Relaxed structures from a DFT study of an NbOI2-type monolayer of NbOCl2; at -4% biaxial strain

They can include metastable forms, forms that only their symmetry keeps from distorting, and reference structures, such as a clean host or a free molecule. Many lattices were held, and may come from another functional.

A free-standing sheet (4 Cl, 2 Nb and 2 O atoms), relaxed in r2SCAN+rVV10:
8
Lattice="3.711 0 0 0 6.413 0 0 0 18" pbc="T T F"
Cl 0.047 6.407 7.056
Cl 0.047 3.169 7.244
O 1.903 4.799 8.895
Nb 0.047 1.429 9.002
Nb 0.047 4.983 9.064
O 1.903 1.616 9.17
Cl 0.047 3.244 10.822
Cl 0.047 0.006 11.01

A free-standing sheet (4 Cl, 2 Nb and 2 O atoms), relaxed in r2SCAN+rVV10:
8
Lattice="3.711 0 0 0 6.413 0 0 0 18" pbc="T T F"
Cl 0.047 0 7.026
Cl 0.047 3.206 7.208
Nb 0.047 1.429 9
O 1.903 1.654 9
O 1.903 4.759 9
Nb 0.047 4.984 9
Cl 0.047 3.206 10.792
Cl 0.047 0 10.974

A free-standing sheet (4 Cl, 2 Nb and 2 O atoms), relaxed in r2SCAN:
8
Lattice="3.7256 0 0 0 6.444 0 0 0 18" pbc="T T F"
Cl 0.047 6.441 7.057
Cl 0.047 3.188 7.254
O 1.91 4.841 8.907
Nb 0.047 1.432 9.006
Nb 0.048 5.011 9.06
O 1.91 1.603 9.158
Cl 0.047 3.256 10.812
Cl 0.047 0.003 11.009

A free-standing sheet (4 Cl, 2 Nb and 2 O atoms), relaxed in r2SCAN:
8
Lattice="3.7256 0 0 0 6.444 0 0 0 18" pbc="T T F"
Cl 0.047 0 7.026
Cl 0.047 3.222 7.218
Nb 0.047 1.432 9
O 1.91 1.636 9
O 1.91 4.808 9
Nb 0.048 5.012 9
Cl 0.047 3.222 10.782
Cl 0.047 0 10.974

A free-standing sheet (4 Cl, 2 Nb and 2 O atoms), relaxed in PBEsol:
8
Lattice="3.7136 0 0 0 6.3844 0 0 0 18" pbc="T T F"
Cl 0.047 6.382 7.076
Cl 0.047 3.152 7.253
O 1.904 4.776 8.875
Nb 0.047 1.432 9.003
Nb 0.047 4.953 9.062
O 1.904 1.608 9.19
Cl 0.047 3.232 10.813
Cl 0.047 0.002 10.99

A free-standing sheet (4 Cl, 2 Nb and 2 O atoms), relaxed in PBEsol:
8
Lattice="3.7136 0 0 0 6.3844 0 0 0 18" pbc="T T F"
Cl 0.047 0 7.045
Cl 0.047 3.192 7.216
Nb 0.047 1.43 9
O 1.904 1.658 9
O 1.904 4.727 9
Nb 0.047 4.954 9
Cl 0.047 3.192 10.784
Cl 0.047 0 10.955

A free-standing sheet (4 Cl, 2 Nb and 2 O atoms), relaxed in LDA:
8
Lattice="3.6683 0 0 0 6.3268 0 0 0 18" pbc="T T F"
Cl 0.047 6.321 7.086
Cl 0.046 3.116 7.25
O 1.881 4.696 8.844
Nb 0.047 1.424 8.997
Nb 0.046 4.903 9.069
O 1.881 1.631 9.222
Cl 0.047 3.211 10.816
Cl 0.047 0.006 10.98

A free-standing sheet (4 Cl, 2 Nb and 2 O atoms), relaxed in LDA:
8
Lattice="3.6683 0 0 0 6.3268 0 0 0 18" pbc="T T F"
Cl 0.047 0 7.056
Cl 0.047 3.163 7.212
Nb 0.047 1.422 9
O 1.881 1.697 9
O 1.881 4.63 9
Nb 0.047 4.904 9
Cl 0.047 3.163 10.788
Cl 0.047 0 10.944
